Relaxed structures: P63/mmc MnTe(0001) on Pnma SrGd2O4(100)

6 cells of MnTe(0001) on 2 of SrGd2O4(100), with [01-10] along [010]; the film is strained by −2.9% and −3.1% in the plane and +2.3% along its normal. The learned potential PET-MAD placed the film on the substrate, for up to three pairs of terminations. DFT then relaxed up to 6 Å on each side of the interface, with the rest of the substrate held and the rest of the film rigid, and the same atoms of each slab alone.

The interface (32 Gd, 42 Mn, 64 O, 16 Sr and 42 Te atoms), relaxed in r2SCAN+rVV10:
196
Lattice="6.9009 0 0 0 11.9805 0 0 0 60.48" pbc="T T F"
Sr 0.867 7.939 7.077
Sr 4.317 7.939 7.077
O 2.589 9.642 7.312
O 6.04 9.642 7.312
O 2.587 6.229 7.991
O 6.037 6.229 7.991
Gd 0.861 10.694 8.522
Gd 4.311 10.694 8.522
O 0.863 0.871 8.701
O 4.314 0.871 8.701
Gd 0.864 4.712 8.722
Gd 4.314 4.712 8.722
O 2.589 3.558 9.312
O 6.04 3.558 9.312
O 0.864 8.555 9.504
O 4.314 8.555 9.504
Gd 2.588 1.353 9.964
Gd 6.039 1.353 9.964
Gd 2.589 7.381 10.129
Gd 6.04 7.381 10.129
O 2.588 11.008 10.067
O 6.039 11.008 10.067
O 0.861 5.789 10.587
O 4.311 5.789 10.587
O 0.863 2.147 11.48
O 4.314 2.147 11.48
Sr 0.864 10.271 11.819
Sr 4.314 10.271 11.819
Sr 2.587 4.106 11.867
Sr 6.038 4.106 11.867
O 2.587 8.071 12.21
O 6.038 8.071 12.21
O 2.588 11.764 13.019
O 6.038 11.764 13.019
Gd 0.863 7.316 13.497
Gd 4.313 7.316 13.497
Gd 0.863 1.348 13.582
Gd 4.313 1.348 13.582
O 0.863 5.039 13.602
O 4.313 5.039 13.602
O 2.588 2.597 14.222
O 6.038 2.597 14.222
O 0.863 9.384 14.437
O 4.313 9.384 14.437
O 2.588 6.941 15.058
O 6.038 6.941 15.058
Gd 2.588 10.633 15.077
Gd 6.038 10.633 15.077
Gd 2.588 4.664 15.162
Gd 6.038 4.664 15.162
O 0.863 0.216 15.641
O 4.313 0.216 15.641
O 0.863 3.839 16.484
O 4.313 3.839 16.484
Sr 2.588 1.79 16.843
Sr 6.038 1.79 16.843
Sr 0.863 7.78 16.844
Sr 4.313 7.78 16.844
O 2.588 9.829 17.203
O 6.038 9.829 17.203
O 2.588 6.207 18.046
O 6.038 6.207 18.046
Gd 0.863 10.654 18.524
Gd 4.313 10.654 18.524
O 0.863 0.951 18.629
O 4.313 0.951 18.629
Gd 0.863 4.642 18.609
Gd 4.313 4.642 18.609
O 2.588 3.394 19.249
O 6.038 3.394 19.249
O 0.863 8.587 19.464
O 4.313 8.587 19.464
Gd 2.588 7.338 20.104
Gd 6.038 7.338 20.104
O 2.588 11.03 20.085
O 6.038 11.03 20.085
Gd 2.588 1.326 20.189
Gd 6.038 1.326 20.189
O 0.863 5.774 20.668
O 4.313 5.774 20.668
O 0.863 2.141 21.505
O 4.312 2.142 21.5
Sr 0.863 10.105 21.838
Sr 4.311 10.106 21.837
Sr 2.586 4.268 21.881
Sr 6.036 4.267 21.88
O 2.585 8.174 22.226
O 6.037 8.176 22.227
O 2.583 11.756 23.134
O 6.038 11.757 23.128
Gd 0.861 1.382 23.579
Gd 4.309 1.389 23.583
O 0.859 5.017 23.652
O 4.309 5.016 23.651
Gd 4.309 7.349 23.723
Gd 0.859 7.354 23.724
O 2.581 2.581 24.248
O 6.039 2.58 24.244
O 0.862 9.549 24.397
O 4.309 9.545 24.393
Gd 2.589 10.687 25.046
Gd 6.032 10.688 25.035
O 2.584 6.9 25.057
O 6.035 6.901 25.059
Gd 2.58 4.719 25.236
Gd 6.037 4.72 25.233
O 4.312 0.268 25.724
O 0.858 0.256 25.771
O 0.858 3.682 26.494
O 4.31 3.705 26.45
Sr 6.036 1.924 26.639
Sr 2.586 1.924 26.656
Te 4.202 5.971 29.164
Te 4.137 10.019 29.16
Te 4.369 1.989 29.584
Mn 5.234 7.985 30.687
Mn 5.364 4.195 30.866
Mn 5.32 11.797 30.913
Mn 2.49 5.984 31.191
Mn 2.471 9.974 31.22
Mn 2.443 1.989 31.408
Te 0.003 6.009 32.435
Te 6.874 9.935 32.367
Te 6.896 1.987 32.566
Te 3.435 4.021 32.941
Te 3.428 7.984 32.895
Te 3.413 11.932 32.964
Mn 5.851 4.001 34.34
Mn 5.811 7.974 34.344
Mn 2.196 5.988 34.45
Mn 5.838 11.967 34.353
Mn 2.191 1.997 34.475
Mn 2.197 9.955 34.465
Te 4.585 1.987 36.096
Te 1.134 3.984 36.096
Te 4.585 5.981 36.096
Te 1.134 7.977 36.096
Te 4.585 9.974 36.096
Te 1.134 11.971 36.096
Mn 2.284 1.987 37.776
Mn 5.735 3.984 37.776
Mn 2.284 5.981 37.776
Mn 5.735 7.977 37.776
Mn 2.284 9.974 37.776
Mn 5.735 11.971 37.776
Te 6.885 1.987 39.457
Te 3.435 3.984 39.457
Te 6.885 5.981 39.457
Te 3.435 7.977 39.457
Te 6.885 9.974 39.457
Te 3.435 11.971 39.457
Mn 2.284 1.987 41.137
Mn 5.735 3.984 41.137
Mn 2.284 5.981 41.137
Mn 5.735 7.977 41.137
Mn 2.284 9.974 41.137
Mn 5.735 11.971 41.137
Te 4.585 1.987 42.818
Te 1.134 3.984 42.818
Te 4.585 5.981 42.818
Te 1.134 7.977 42.818
Te 4.585 9.974 42.818
Te 1.134 11.971 42.818
Mn 2.284 1.987 44.498
Mn 5.735 3.984 44.498
Mn 2.284 5.981 44.498
Mn 5.735 7.977 44.498
Mn 2.284 9.974 44.498
Mn 5.735 11.971 44.498
Te 6.885 1.987 46.179
Te 3.435 3.984 46.179
Te 6.885 5.981 46.179
Te 3.435 7.977 46.179
Te 6.885 9.974 46.179
Te 3.435 11.971 46.179
Mn 5.838 3.983 47.884
Mn 5.838 7.976 47.884
Mn 5.838 11.97 47.884
Mn 2.181 1.99 47.988
Mn 2.181 5.983 47.988
Mn 2.181 9.977 47.988
Te 4.583 1.985 49.461
Te 4.583 5.979 49.461
Te 4.583 9.972 49.461
Te 1.125 3.982 49.984
Te 1.125 7.975 49.984
Te 1.125 11.969 49.984
Mn 5.503 3.981 51.225
Mn 5.503 7.974 51.225
Mn 5.503 11.968 51.225
Mn 2.711 1.992 51.648
Mn 2.711 5.986 51.648
Mn 2.711 9.979 51.648
Te 3.763 3.987 53.253
Te 3.763 7.981 53.253
Te 3.763 11.974 53.253

The strained slab of P63/mmc MnTe(0001) alone (42 Mn and 42 Te atoms), relaxed in r2SCAN+rVV10:
84
Lattice="6.9009 0 0 0 11.9805 0 0 0 38.4" pbc="T T F"
Te 4.24 1.998 7.295
Te 4.234 5.991 7.293
Te 4.234 9.985 7.292
Mn 5.308 -0.001 8.834
Mn 5.307 3.997 8.834
Mn 5.305 7.988 8.832
Mn 2.482 1.994 9.275
Mn 2.48 5.988 9.275
Mn 2.481 9.981 9.275
Te 6.889 1.994 10.461
Te 6.887 5.988 10.46
Te 6.887 9.981 10.459
Te 3.426 3.99 10.959
Te 3.425 7.984 10.959
Te 3.426 11.977 10.959
Mn 5.84 3.99 12.367
Mn 5.838 7.984 12.368
Mn 5.84 11.978 12.367
Mn 2.185 1.992 12.489
Mn 2.185 5.985 12.49
Mn 2.185 9.979 12.49
Te 4.577 1.991 14.158
Te 1.127 3.987 14.158
Te 4.577 5.984 14.158
Te 1.127 7.981 14.158
Te 4.577 9.977 14.158
Te 1.127 11.974 14.158
Mn 2.277 1.991 15.838
Mn 5.728 3.987 15.838
Mn 2.277 5.984 15.838
Mn 5.728 7.981 15.838
Mn 2.277 9.977 15.838
Mn 5.728 11.974 15.838
Te 6.878 1.991 17.519
Te 3.427 3.987 17.519
Te 6.878 5.984 17.519
Te 3.427 7.981 17.519
Te 6.878 9.977 17.519
Te 3.427 11.974 17.519
Mn 2.277 1.991 19.199
Mn 5.728 3.987 19.199
Mn 2.277 5.984 19.199
Mn 5.728 7.981 19.199
Mn 2.277 9.977 19.199
Mn 5.728 11.974 19.199
Te 4.577 1.991 20.88
Te 1.127 3.987 20.88
Te 4.577 5.984 20.88
Te 1.127 7.981 20.88
Te 4.577 9.977 20.88
Te 1.127 11.974 20.88
Mn 2.277 1.991 22.56
Mn 5.728 3.987 22.56
Mn 2.277 5.984 22.56
Mn 5.728 7.981 22.56
Mn 2.277 9.977 22.56
Mn 5.728 11.974 22.56
Te 6.878 1.991 24.241
Te 3.427 3.987 24.241
Te 6.878 5.984 24.241
Te 3.427 7.981 24.241
Te 6.878 9.977 24.241
Te 3.427 11.974 24.241
Mn 5.831 3.986 25.946
Mn 5.831 7.98 25.946
Mn 5.831 11.973 25.946
Mn 2.174 1.993 26.05
Mn 2.174 5.987 26.05
Mn 2.174 9.98 26.05
Te 4.576 1.989 27.523
Te 4.576 5.982 27.523
Te 4.576 9.976 27.523
Te 1.117 3.985 28.046
Te 1.117 7.979 28.046
Te 1.117 11.972 28.046
Mn 5.496 3.984 29.287
Mn 5.496 7.978 29.287
Mn 5.496 11.971 29.287
Mn 2.703 1.996 29.71
Mn 2.703 5.989 29.71
Mn 2.703 9.983 29.71
Te 3.756 3.991 31.315
Te 3.756 7.984 31.315
Te 3.756 11.978 31.315
